Relaxed structures from a DFT study of Al on Si's site next to interstitial H in SiC (P63mc)

They can include metastable forms and reference structures, such as a clean host or a free molecule. Learned potentials proposed many of the starting structures, and made any amorphous part.

A periodic cell (AlC80HSi79), relaxed in HSE06:
161
Lattice="-6.1457 10.6446 0 7.6821 -2.6612 -10.0564 -12.2914 -5.3223 0" pbc="T T T"
Si 1.534 -2.657 -10.055
Si -0.004 -0.006 -10.055
Si -3.075 5.32 -10.055
H -7.087 3.002 -8.913
C -6.145 -5.323 -8.172
C -3.069 -5.322 -8.168
C -7.682 -2.66 -8.171
C -4.609 -2.661 -8.171
C -1.539 -2.662 -8.173
C 1.537 -2.658 -8.169
C 4.609 -2.661 -8.171
C -9.212 0.002 -8.187
C -6.144 0.004 -8.168
C -3.075 0.001 -8.172
C -0.001 0 -8.169
C 3.073 0.001 -8.171
C -10.751 2.666 -8.188
C -4.611 2.659 -8.164
C -1.534 2.662 -8.171
C 1.538 2.661 -8.171
C -6.149 5.322 -8.166
C -3.074 5.321 -8.169
C 0.001 5.324 -8.177
C -7.631 2.691 -8.013
Si -9.224 1.771 -7.572
Si 1.538 4.439 -7.551
Si 0.003 7.097 -7.551
Si -4.608 -6.207 -7.545
Si -6.146 -3.548 -7.544
Si -3.077 -3.545 -7.541
Si 0 -3.545 -7.544
Si -7.679 -0.885 -7.545
Si -4.609 -0.89 -7.541
Si -1.539 -0.888 -7.545
Si 1.537 -0.885 -7.541
Si 4.608 -0.886 -7.542
Si -6.099 1.746 -7.465
Si -3.068 1.775 -7.541
Si 0 1.775 -7.543
Si 3.074 1.774 -7.541
Si -4.61 4.435 -7.534
Si -1.535 4.436 -7.543
Si -7.684 4.49 -7.467
Si -3.073 7.095 -7.543
C -6.146 -3.548 -5.653
C -10.752 -0.88 -5.662
C -7.68 -0.882 -5.654
C -1.542 -0.889 -5.657
C -12.284 1.775 -5.662
C -9.206 1.782 -5.673
C 0 1.776 -5.654
C -10.751 4.437 -5.654
C -1.535 4.437 -5.652
C -6.149 7.097 -5.655
C -3.073 7.096 -5.654
C -7.684 -6.208 -5.649
C -9.219 -3.549 -5.648
C -3.077 -3.547 -5.649
C -4.611 -0.888 -5.648
C 1.536 -0.885 -5.649
C -6.127 1.765 -5.602
C -3.07 1.775 -5.648
C -4.611 4.435 -5.642
C -7.683 4.456 -5.604
Si -9.22 -5.322 -5.017
Si -6.143 -5.323 -5.036
Si -7.681 -2.657 -5.035
Si -4.612 -2.662 -5.026
Si -1.539 -2.661 -5.03
Si -9.214 0.005 -5.037
Si -6.142 -0.01 -5.009
Si -3.074 -0.001 -5.029
Si -0.007 -0.001 -5.04
Si -10.749 2.663 -5.037
Si -7.676 2.665 -5.018
Si -4.596 2.663 -5.008
Si -1.533 2.663 -5.028
Si 1.537 2.669 -5.041
Si -9.226 5.331 -5.01
Si -6.139 5.332 -5.011
Si -3.07 5.324 -5.026
Si 0.003 5.325 -5.034
Si -4.613 7.981 -5.039
Si -1.53 7.98 -5.041
C -7.682 -2.653 -3.155
C -10.758 -2.648 -3.163
C -0.018 -0.005 -3.163
C -13.817 2.651 -3.163
C -12.283 5.318 -3.156
C -4.622 7.971 -3.162
C -9.225 -5.326 -3.113
C -4.613 -2.663 -3.139
C -12.289 0.001 -3.148
C -9.219 0.003 -3.15
C -6.147 -0.004 -3.131
C -3.08 -0.002 -3.144
C -10.751 2.659 -3.15
C -7.684 2.659 -3.137
C -4.605 2.662 -3.129
C -1.536 2.662 -3.142
C -9.222 5.323 -3.131
C -6.145 5.32 -3.133
C -3.071 5.322 -3.14
C -7.687 7.981 -3.145
Si -10.8 -4.412 -2.542
Si -7.653 -4.42 -2.528
Si -12.292 -1.77 -2.513
Si -9.22 -1.774 -2.521
Si -6.146 -1.775 -2.505
Si -3.076 -1.776 -2.513
Si -13.823 0.883 -2.513
Si -10.754 0.887 -2.516
Si -7.684 0.884 -2.51
Si -4.611 0.886 -2.507
Si -1.547 0.886 -2.515
Si -15.365 3.497 -2.541
Si -12.29 3.546 -2.521
Si -9.219 3.547 -2.51
Si -6.146 3.545 -2.507
Si -3.07 3.549 -2.506
Si -10.755 6.208 -2.506
Si -7.682 6.208 -2.509
Si -4.611 6.202 -2.51
Si -6.149 8.868 -2.523
C -10.875 -4.374 -0.679
C -15.369 3.412 -0.679
C -13.753 6.251 -0.66
C -12.297 -1.762 -0.62
C -9.221 -1.777 -0.628
C -6.142 -1.764 -0.615
C -13.818 0.876 -0.62
C -10.755 0.887 -0.625
C -7.687 0.884 -0.62
C -4.617 0.889 -0.619
C -1.566 0.885 -0.626
C -12.293 3.546 -0.628
C -9.219 3.546 -0.62
C -6.152 3.539 -0.619
C -3.074 3.548 -0.618
C -10.743 6.206 -0.615
C -7.679 6.207 -0.62
C -4.622 6.184 -0.622
C -9.222 8.869 -0.622
C -6.147 8.869 -0.632
Al -15.423 5.288 -0.395
Si -10.766 -2.658 -0.009
Si -7.678 -2.66 -0.008
Si -12.292 -0.001 -0.001
Si -9.223 -0.004 -0.003
Si -3.087 -0.001 -0.001
Si -0.025 0.007 -0.021
Si -13.829 2.65 -0.008
Si -10.758 2.661 -0.003
Si -4.611 2.661 0
Si -1.539 2.66 -0.003
Si -12.287 5.324 -0.008
Si -9.214 5.321 0
Si -6.15 5.31 0
Si -3.072 5.321 -0.001
Si -7.683 7.983 -0.006
Si -4.614 7.958 -0.02

A periodic cell (AlC80HSi79, charge -2), relaxed in HSE06:
161
Lattice="-6.1457 10.6446 0 7.6821 -2.6612 -10.0564 -12.2914 -5.3223 0" pbc="T T T"
Si 0.004 -5.321 -10.05
Si -7.683 -2.658 -10.055
Si -4.611 -2.661 -10.051
Si 1.537 -2.662 -10.053
Si -6.149 0.001 -10.054
Si -3.071 -0.002 -10.054
Si -7.686 2.657 -10.05
Si 1.544 2.656 -10.055
Si -1.53 -2.659 -10.05
Si -9.225 -0.003 -10.039
Si 0.001 0.006 -10.04
Si 6.142 0 -10.049
Si -3.065 5.318 -10.04
Si 1.537 7.978 -10.049
C -6.149 -5.323 -8.164
C -3.07 -5.319 -8.169
C -7.669 -2.658 -8.178
C -4.606 -2.661 -8.166
C -1.533 -2.656 -8.166
C 1.539 -2.661 -8.169
C 4.603 -2.655 -8.173
C -9.239 -0.009 -8.166
C -6.151 0 -8.169
C -3.08 -0.009 -8.17
C -0.001 0.022 -8.167
C 3.075 -0.01 -8.18
C -1.592 2.631 -8.226
C 1.582 2.636 -8.204
C -10.754 2.669 -8.165
C -7.687 2.66 -8.166
C -4.623 2.661 -8.172
C -6.139 5.32 -8.165
C -3.046 5.307 -8.16
C -0.004 5.384 -8.225
Si -3.084 1.771 -7.552
Si -4.608 -6.208 -7.541
Si -6.145 -3.546 -7.539
Si -3.068 -3.545 -7.541
Si 0.004 -3.546 -7.543
Si -7.704 -0.885 -7.543
Si -4.613 -0.888 -7.541
Si -1.525 -0.873 -7.54
Si 1.525 -0.873 -7.545
Si 4.601 -0.89 -7.539
Si -9.227 1.759 -7.54
Si -6.153 1.775 -7.542
Si 3.089 1.764 -7.544
Si -0.013 1.873 -7.509
Si -7.68 4.435 -7.542
Si -4.589 4.438 -7.543
Si -1.43 4.373 -7.512
Si 1.443 4.396 -7.508
Si -3.068 7.079 -7.544
Si -0.006 7.104 -7.549
H -0.01 3.553 -6.926
C -9.143 -3.591 -5.687
C -3.071 -3.554 -5.65
C -4.612 -0.887 -5.65
C 1.534 -0.886 -5.651
C -10.741 -0.785 -5.655
C -0.084 1.71 -5.656
C -12.304 1.786 -5.652
C -3.095 1.775 -5.655
C -7.68 4.443 -5.65
C -6.144 7.098 -5.651
C -7.682 -6.222 -5.648
C -6.13 -3.546 -5.649
C -7.683 -0.886 -5.649
C -1.55 -0.908 -5.648
C -9.21 1.796 -5.648
C -6.153 1.775 -5.65
C -10.756 4.437 -5.649
C -4.614 4.436 -5.648
C -1.554 4.444 -5.621
C -3.077 7.097 -5.649
Si -9.214 -5.311 -5.041
Si -6.151 -5.322 -5.034
Si -7.687 -2.672 -5.04
Si -4.605 -2.661 -5.033
Si -1.539 -2.667 -5.031
Si -12.282 0.002 -5.029
Si -9.224 0.015 -5.03
Si -6.152 -0.002 -5.031
Si -3.073 0.003 -5.035
Si -0.015 -0.002 -5.032
Si -10.76 2.658 -5.035
Si -7.683 2.669 -5.032
Si -4.615 2.66 -5.032
Si -1.537 2.65 -5.03
Al 1.529 2.665 -5.035
Si -9.221 5.321 -5.03
Si -6.143 5.326 -5.031
Si -3.075 5.324 -5.023
Si -4.607 7.991 -5.034
Si -1.538 7.982 -5.031
C -9.222 -5.322 -3.143
C -7.683 -2.661 -3.143
C -4.61 -2.66 -3.15
C -12.293 0.001 -3.133
C -9.214 0.003 -3.134
C -6.146 0 -3.143
C -3.074 0.001 -3.147
C -0.001 -0.005 -3.137
C -13.831 2.661 -3.141
C -10.758 2.659 -3.145
C -7.681 2.662 -3.147
C -4.611 2.661 -3.144
C -1.541 2.659 -3.133
C -12.296 5.321 -3.146
C -9.221 5.321 -3.145
C -6.146 5.323 -3.145
C -3.078 5.325 -3.135
C -7.683 7.981 -3.144
C -4.61 7.984 -3.147
C -10.755 -2.662 -3.048
Si -10.757 -4.424 -2.503
Si -7.689 -4.433 -2.516
Si -12.282 -1.781 -2.503
Si -9.228 -1.779 -2.503
Si -6.149 -1.777 -2.514
Si -3.076 -1.773 -2.519
Si -13.826 0.885 -2.512
Si -10.754 0.882 -2.512
Si -7.683 0.887 -2.51
Si -4.609 0.886 -2.516
Si -1.533 0.887 -2.512
Si -12.294 3.546 -2.515
Si -9.22 3.543 -2.518
Si -6.147 3.547 -2.514
Si -3.071 3.547 -2.512
Si -15.367 3.552 -2.514
Si -10.76 6.211 -2.519
Si -7.682 6.208 -2.511
Si -4.609 6.213 -2.512
Si -6.143 8.873 -2.514
C -10.756 -4.446 -0.606
C -12.301 -1.77 -0.604
C -9.207 -1.768 -0.605
C -6.141 -1.776 -0.62
C -13.826 0.889 -0.621
C -10.753 0.885 -0.618
C -7.678 0.891 -0.619
C -4.609 0.886 -0.627
C -1.536 0.886 -0.618
C -15.366 3.546 -0.621
C -12.292 3.548 -0.622
C -9.22 3.54 -0.635
C -6.146 3.545 -0.632
C -3.075 3.548 -0.62
C -13.831 6.21 -0.621
C -10.763 6.213 -0.637
C -7.684 6.208 -0.625
C -4.607 6.212 -0.628
C -9.224 8.873 -0.637
C -6.141 8.87 -0.631
Si -10.754 -2.661 -0.004
Si -3.075 -0.003 0.001
Si -4.613 2.659 0
Si -12.294 5.325 0
Si -9.232 5.316 -0.013
Si -7.684 7.995 -0.012

A periodic cell (AlC80HSi79), relaxed in DD-r2SCAN (15.1% exact exchange):
161
Lattice="-6.1389 10.6329 0 7.6736 -2.6582 -10.0476 -12.2778 -5.3164 0" pbc="T T T"
Si 1.532 -2.654 -10.045
Si -0.004 -0.005 -10.045
Si 3.068 0 -10.046
Si -1.53 2.658 -10.046
Si -3.071 5.315 -10.046
H -7.111 2.981 -8.912
C -6.138 -5.317 -8.164
C -3.066 -5.316 -8.161
C -7.673 -2.656 -8.163
C -4.604 -2.657 -8.163
C -1.537 -2.659 -8.165
C 1.535 -2.655 -8.161
C 4.604 -2.657 -8.163
C -9.203 0.002 -8.179
C -6.137 0.005 -8.16
C -3.071 0.001 -8.164
C -0.001 0 -8.162
C 3.07 0.002 -8.163
C -10.74 2.663 -8.179
C -4.606 2.657 -8.157
C -1.532 2.659 -8.163
C 1.536 2.658 -8.163
C -6.142 5.316 -8.158
C -3.071 5.316 -8.161
C 0.001 5.318 -8.17
C -7.626 2.686 -7.998
Si -9.216 1.769 -7.561
Si -4.602 -6.2 -7.538
Si -6.139 -3.543 -7.536
Si -3.073 -3.541 -7.534
Si 0 -3.541 -7.537
Si -7.671 -0.884 -7.537
Si -4.604 -0.889 -7.533
Si -1.538 -0.887 -7.538
Si 1.536 -0.883 -7.533
Si 4.603 -0.885 -7.534
Si -6.093 1.746 -7.459
Si -3.065 1.774 -7.534
Si 0 1.773 -7.535
Si 3.07 1.772 -7.534
Si -4.605 4.431 -7.527
Si -1.534 4.432 -7.536
Si 1.536 4.434 -7.543
Si -7.675 4.484 -7.461
Si -3.07 7.088 -7.535
Si 0.003 7.09 -7.543
C -10.74 -0.879 -5.656
C -1.54 -0.887 -5.651
C -12.271 1.773 -5.656
C -9.197 1.78 -5.664
C -7.676 -6.201 -5.643
C -9.208 -3.544 -5.642
C -6.139 -3.543 -5.648
C -3.073 -3.543 -5.643
C -7.671 -0.881 -5.648
C -4.606 -0.887 -5.643
C 1.534 -0.884 -5.643
C -6.121 1.764 -5.598
C -3.066 1.774 -5.642
C 0 1.774 -5.649
C -10.739 4.432 -5.649
C -4.606 4.431 -5.636
C -1.533 4.433 -5.646
C -7.674 4.451 -5.599
C -6.142 7.09 -5.649
C -3.069 7.088 -5.648
Si -9.21 -5.316 -5.012
Si -6.135 -5.317 -5.03
Si -7.673 -2.653 -5.03
Si -4.606 -2.658 -5.021
Si -1.538 -2.657 -5.025
Si -12.275 0.003 -5.029
Si -9.204 0.005 -5.031
Si -6.135 -0.009 -5.004
Si -3.071 0 -5.023
Si -0.007 -0.001 -5.034
Si -10.737 2.661 -5.031
Si -7.668 2.662 -5.012
Si -4.591 2.661 -5.003
Si -1.531 2.66 -5.023
Si 1.535 2.667 -5.035
Si -9.215 5.325 -5.005
Si -6.133 5.326 -5.006
Si -3.067 5.318 -5.021
Si -4.608 7.972 -5.033
Si -1.528 7.972 -5.035
C -10.747 -2.644 -3.16
C -7.672 -2.649 -3.152
C -0.018 -0.005 -3.16
C -13.801 2.648 -3.16
C -12.269 5.312 -3.153
C -4.617 7.962 -3.159
C -9.214 -5.32 -3.107
C -4.608 -2.66 -3.136
C -12.276 0.001 -3.145
C -9.208 0.003 -3.146
C -6.14 -0.003 -3.128
C -3.077 -0.002 -3.141
C -10.739 2.657 -3.146
C -7.675 2.656 -3.133
C -4.6 2.66 -3.126
C -1.535 2.659 -3.138
C -9.212 5.318 -3.129
C -6.139 5.314 -3.13
C -3.068 5.316 -3.137
C -7.678 7.972 -3.142
Si -10.79 -4.406 -2.538
Si -7.642 -4.413 -2.526
Si -12.278 -1.767 -2.51
Si -9.209 -1.771 -2.518
Si -6.139 -1.771 -2.502
Si -3.073 -1.773 -2.51
Si -13.807 0.882 -2.51
Si -10.742 0.886 -2.513
Si -7.675 0.884 -2.506
Si -4.606 0.885 -2.504
Si -1.545 0.885 -2.512
Si -15.348 3.491 -2.538
Si -12.276 3.542 -2.518
Si -9.209 3.543 -2.506
Si -6.139 3.542 -2.504
Si -3.066 3.546 -2.503
Si -10.742 6.202 -2.503
Si -7.674 6.202 -2.506
Si -4.606 6.195 -2.507
Si -6.142 8.859 -2.52
C -10.862 -4.369 -0.678
C -15.352 3.41 -0.679
C -13.736 6.246 -0.661
C -12.283 -1.76 -0.619
C -9.21 -1.774 -0.627
C -6.135 -1.761 -0.614
C -13.803 0.875 -0.618
C -10.743 0.886 -0.623
C -7.678 0.883 -0.619
C -4.611 0.889 -0.618
C -1.563 0.885 -0.624
C -12.279 3.543 -0.627
C -9.209 3.543 -0.618
C -6.145 3.536 -0.617
C -3.07 3.544 -0.617
C -10.731 6.2 -0.615
C -7.671 6.2 -0.619
C -4.616 6.179 -0.621
C -9.211 8.86 -0.621
C -6.14 8.859 -0.631
Al -15.401 5.285 -0.416
Si -10.753 -2.655 -0.008
Si -7.669 -2.656 -0.008
Si -12.278 0 -0.001
Si -9.212 -0.003 -0.002
Si -3.082 0 0
Si -0.023 0.008 -0.02
Si -13.814 2.648 -0.008
Si -10.746 2.658 -0.002
Si -1.537 2.658 -0.002
Si -12.273 5.319 -0.007
Si -6.143 5.305 0.001
Si -3.069 5.315 -0.001
Si -7.674 7.974 -0.005
Si -4.608 7.951 -0.019

A periodic cell (AlC80HSi79, charge -2), relaxed in DD-r2SCAN (15.1% exact exchange):
161
Lattice="-6.1389 10.6329 0 7.6736 -2.6582 -10.0476 -12.2778 -5.3164 0" pbc="T T T"
Si 0.004 -5.315 -10.042
Si -7.674 -2.655 -10.046
Si -4.605 -2.659 -10.042
Si -1.529 -2.656 -10.041
Si 1.536 -2.659 -10.044
Si -9.215 -0.003 -10.03
Si -6.142 0 -10.045
Si -3.068 -0.002 -10.046
Si 0.001 0.006 -10.031
Si 6.136 0 -10.04
Si -10.742 2.653 -10.041
Si -7.677 2.654 -10.042
Si 1.543 2.653 -10.046
Si -3.062 5.312 -10.031
C -6.142 -5.317 -8.158
C -3.067 -5.313 -8.162
C -7.66 -2.656 -8.171
C -4.601 -2.658 -8.16
C -1.531 -2.654 -8.159
C 1.538 -2.659 -8.163
C 4.598 -2.653 -8.166
C -9.228 -0.009 -8.159
C -6.143 0 -8.162
C -3.076 -0.009 -8.163
C -0.001 0.022 -8.161
C 3.072 -0.01 -8.173
C -1.592 2.627 -8.22
C 1.582 2.632 -8.198
C -10.742 2.666 -8.159
C -7.679 2.657 -8.16
C -4.618 2.658 -8.166
C -6.133 5.314 -8.159
C -3.043 5.301 -8.153
C -0.003 5.379 -8.219
Si -4.603 -6.201 -7.534
Si -6.138 -3.542 -7.533
Si -3.064 -3.542 -7.535
Si 0.004 -3.543 -7.537
Si -7.695 -0.884 -7.537
Si -4.608 -0.887 -7.535
Si -1.523 -0.873 -7.534
Si 1.523 -0.872 -7.539
Si 4.596 -0.89 -7.533
Si -9.217 1.756 -7.533
Si -6.146 1.773 -7.535
Si -3.081 1.769 -7.546
Si 3.086 1.762 -7.537
Si -0.013 1.874 -7.501
Si -7.671 4.43 -7.535
Si -4.583 4.433 -7.537
Si -1.426 4.367 -7.506
Si 1.439 4.39 -7.5
Si -3.064 7.071 -7.538
Si -0.005 7.096 -7.544
H -0.011 3.549 -6.935
C -9.134 -3.587 -5.682
C -0.083 1.71 -5.65
C -3.092 1.773 -5.651
C -7.673 -6.215 -5.644
C -6.123 -3.543 -5.645
C -3.068 -3.55 -5.646
C -7.675 -0.885 -5.645
C -4.608 -0.886 -5.646
C -1.548 -0.906 -5.643
C 1.532 -0.885 -5.647
C -10.73 -0.786 -5.649
C -12.29 1.784 -5.647
C -9.2 1.793 -5.643
C -6.146 1.773 -5.645
C -10.744 4.432 -5.645
C -7.671 4.438 -5.645
C -4.608 4.43 -5.644
C -1.551 4.438 -5.616
C -6.137 7.09 -5.646
C -3.073 7.089 -5.644
Si -9.203 -5.305 -5.037
Si -6.144 -5.317 -5.03
Si -7.679 -2.669 -5.036
Si -4.601 -2.659 -5.029
Si -1.537 -2.663 -5.026
Si -12.267 0.002 -5.024
Si -9.215 0.013 -5.027
Si -6.146 -0.003 -5.027
Si -3.07 0.003 -5.031
Si -0.015 -0.001 -5.029
Si -1.535 2.646 -5.024
Si -10.748 2.655 -5.031
Si -7.675 2.665 -5.028
Si -4.609 2.657 -5.028
Al 1.529 2.661 -5.029
Si -9.21 5.315 -5.026
Si -6.136 5.32 -5.027
Si -3.07 5.317 -5.019
Si -4.601 7.982 -5.03
Si -1.536 7.973 -5.027
C -9.212 -5.316 -3.141
C -7.675 -2.658 -3.141
C -4.605 -2.658 -3.147
C -12.279 0.001 -3.129
C -9.204 0.003 -3.132
C -6.139 -0.001 -3.141
C -3.07 0.001 -3.144
C -0.001 -0.005 -3.135
C -13.816 2.657 -3.139
C -10.746 2.656 -3.143
C -7.673 2.658 -3.145
C -4.606 2.658 -3.142
C -1.539 2.656 -3.13
C -12.282 5.315 -3.144
C -9.211 5.315 -3.143
C -6.139 5.317 -3.143
C -3.074 5.319 -3.133
C -7.674 7.972 -3.142
C -4.604 7.975 -3.145
C -10.743 -2.659 -3.047
Si -10.745 -4.419 -2.502
Si -7.68 -4.429 -2.514
Si -12.268 -1.78 -2.5
Si -9.219 -1.778 -2.501
Si -6.142 -1.775 -2.512
Si -3.072 -1.772 -2.517
Si -13.81 0.884 -2.509
Si -10.742 0.881 -2.51
Si -7.675 0.885 -2.508
Si -4.604 0.885 -2.514
Si -1.531 0.886 -2.51
Si -15.35 3.548 -2.512
Si -12.28 3.542 -2.513
Si -9.209 3.539 -2.516
Si -6.14 3.543 -2.512
Si -3.068 3.543 -2.51
Si -10.748 6.204 -2.517
Si -7.674 6.201 -2.509
Si -4.603 6.206 -2.51
Si -6.136 8.864 -2.513
C -10.744 -4.44 -0.606
C -12.286 -1.768 -0.604
C -9.197 -1.767 -0.605
C -6.134 -1.774 -0.62
C -13.811 0.888 -0.62
C -10.741 0.884 -0.618
C -7.669 0.89 -0.619
C -4.604 0.885 -0.627
C -1.534 0.884 -0.617
C -15.349 3.542 -0.621
C -12.278 3.544 -0.622
C -9.209 3.536 -0.634
C -6.139 3.54 -0.631
C -3.072 3.544 -0.62
C -13.816 6.203 -0.621
C -10.751 6.205 -0.637
C -7.675 6.201 -0.625
C -4.601 6.205 -0.628
C -9.214 8.863 -0.637
C -6.134 8.86 -0.631
Si -10.742 -2.659 -0.003
Si -3.071 -0.003 0
Si -4.608 2.656 0
Si -12.28 5.319 -0.001
Si -9.222 5.31 -0.013
Si -7.675 7.986 -0.012

A periodic cell (AlC80HSi79), relaxed in r2SCAN:
161
Lattice="-6.1558 10.6621 0 7.6947 -2.6655 -10.0771 -12.3115 -5.3311 0" pbc="T T T"
Si 1.537 -2.661 -10.074
Si -0.004 -0.005 -10.074
Si 3.077 0 -10.075
Si -1.534 2.665 -10.076
Si 1.535 2.655 -10.076
Si -3.08 5.33 -10.075
H -7.147 2.979 -8.945
C -6.155 -5.331 -8.188
C -3.074 -5.331 -8.185
C -7.694 -2.663 -8.187
C -4.617 -2.664 -8.187
C -1.541 -2.666 -8.189
C 1.539 -2.662 -8.185
C 4.616 -2.665 -8.187
C -9.228 0.002 -8.203
C -6.154 0.005 -8.184
C -3.079 0.001 -8.188
C -0.001 0 -8.186
C 3.078 0.002 -8.187
C -10.769 2.671 -8.203
C -4.618 2.664 -8.181
C -1.536 2.667 -8.187
C 1.54 2.666 -8.187
C -6.159 5.331 -8.183
C -3.079 5.33 -8.185
C 0.001 5.333 -8.194
C -7.648 2.693 -8.015
Si -4.615 -6.217 -7.56
Si -6.155 -3.553 -7.559
Si -3.081 -3.551 -7.556
Si 0 -3.551 -7.559
Si -7.692 -0.886 -7.559
Si -4.617 -0.891 -7.556
Si -1.542 -0.889 -7.56
Si 1.54 -0.886 -7.555
Si 4.615 -0.887 -7.557
Si -9.241 1.774 -7.581
Si -3.073 1.779 -7.556
Si 0 1.778 -7.557
Si 3.079 1.777 -7.556
Si -1.538 4.444 -7.558
Si 1.541 4.446 -7.565
Si -3.078 7.107 -7.557
Si 0.003 7.109 -7.565
Si -6.11 1.751 -7.481
Si -4.617 4.443 -7.549
Si -7.696 4.496 -7.483
C -7.697 -6.218 -5.659
C -9.234 -3.554 -5.659
C -6.156 -3.553 -5.665
C -3.082 -3.553 -5.66
C -10.769 -0.881 -5.673
C -7.692 -0.883 -5.665
C -4.618 -0.889 -5.659
C -1.545 -0.89 -5.668
C 1.539 -0.886 -5.659
C -12.305 1.778 -5.673
C -9.223 1.784 -5.679
C -3.075 1.779 -5.659
C 0 1.779 -5.665
C -10.768 4.444 -5.665
C -4.618 4.443 -5.653
C -1.537 4.445 -5.663
C -6.159 7.109 -5.666
C -3.078 7.108 -5.665
C -6.137 1.768 -5.614
C -7.695 4.463 -5.616
Si -9.235 -5.33 -5.026
Si -6.152 -5.331 -5.045
Si -7.694 -2.66 -5.045
Si -4.619 -2.665 -5.035
Si -1.542 -2.665 -5.039
Si -12.308 0.003 -5.043
Si -9.23 0.005 -5.045
Si -6.152 -0.008 -5.019
Si -3.079 0 -5.038
Si -0.007 -0.001 -5.049
Si -10.767 2.668 -5.045
Si -7.689 2.669 -5.026
Si -4.604 2.668 -5.017
Si -1.536 2.668 -5.037
Si 1.539 2.674 -5.05
Si -9.24 5.34 -5.019
Si -6.15 5.34 -5.02
Si -3.075 5.333 -5.036
Si -4.621 7.994 -5.048
Si -1.532 7.993 -5.05
C -10.776 -2.651 -3.17
C -7.693 -2.656 -3.162
C -12.309 0.001 -3.154
C -9.234 0.003 -3.155
C -3.085 -0.002 -3.15
C -0.019 -0.005 -3.169
C -13.839 2.655 -3.17
C -10.769 2.664 -3.155
C -12.302 5.327 -3.163
C -7.699 7.994 -3.151
C -4.629 7.984 -3.168
C -9.24 -5.334 -3.115
C -4.62 -2.667 -3.145
C -6.157 -0.003 -3.137
C -7.696 2.664 -3.142
C -4.613 2.667 -3.135
C -1.539 2.666 -3.148
C -9.237 5.332 -3.138
C -6.155 5.329 -3.139
C -3.076 5.331 -3.146
Si -10.821 -4.417 -2.547
Si -7.662 -4.424 -2.535
Si -12.312 -1.772 -2.517
Si -9.234 -1.776 -2.525
Si -6.155 -1.776 -2.51
Si -3.081 -1.778 -2.517
Si -13.845 0.885 -2.517
Si -10.772 0.889 -2.52
Si -7.696 0.886 -2.513
Si -4.619 0.888 -2.511
Si -1.55 0.887 -2.519
Si -15.39 3.499 -2.546
Si -12.31 3.552 -2.525
Si -9.234 3.553 -2.514
Si -6.156 3.552 -2.511
Si -3.075 3.555 -2.511
Si -10.771 6.219 -2.51
Si -7.694 6.219 -2.513
Si -4.619 6.212 -2.514
Si -6.159 8.883 -2.527
C -10.892 -4.38 -0.682
C -15.394 3.419 -0.682
C -13.772 6.264 -0.664
C -12.316 -1.764 -0.621
C -9.236 -1.779 -0.629
C -6.152 -1.766 -0.616
C -13.841 0.878 -0.62
C -10.772 0.889 -0.625
C -7.699 0.886 -0.62
C -4.624 0.891 -0.619
C -1.567 0.887 -0.626
C -6.161 3.546 -0.619
C -12.313 3.553 -0.629
C -9.234 3.553 -0.62
C -3.078 3.554 -0.619
C -10.76 6.217 -0.616
C -7.691 6.217 -0.621
C -4.629 6.196 -0.622
C -9.236 8.884 -0.623
C -6.156 8.884 -0.633
Al -15.442 5.3 -0.432
Si -10.783 -2.663 -0.008
Si -7.69 -2.664 -0.007
Si -12.312 0 0
Si -9.237 -0.003 -0.002
Si -3.091 0 0
Si -0.022 0.008 -0.02
Si -13.852 2.656 -0.007
Si -10.775 2.666 -0.001
Si -1.541 2.665 -0.002
Si -12.307 5.334 -0.006
Si -3.077 5.33 0
Si -7.695 7.997 -0.005
Si -4.62 7.974 -0.018
